Relaxed crystal structures

Y2SiBr2 (R-3m), relaxed in r2SCAN+rVV10:
{"group": "R-3m", "cell": {"a": 4.1, "c": 29.383}, "sites": [["Y", "6c", 0, 0, 0.3875], ["Si", "3a", 0, 0, 0], ["Br", "6c", 0, 0, 0.2194]]}

Sc2CCl2 (P-3m1), relaxed in r2SCAN+rVV10:
{"group": "P-3m1", "cell": {"a": 3.427, "c": 8.864}, "sites": [["Sc", "2d", "1/3", "2/3", 0.1385], ["C", "1a", 0, 0, 0], ["Cl", "2d", "2/3", "1/3", 0.3259]]}

La2CCl2 (R-3m), relaxed in r2SCAN+rVV10:
{"group": "R-3m", "cell": {"a": 4.003, "c": 28.152}, "sites": [["La", "6c", 0, 0, 0.3854], ["C", "3a", 0, 0, 0], ["Cl", "6c", 0, 0, 0.218]]}
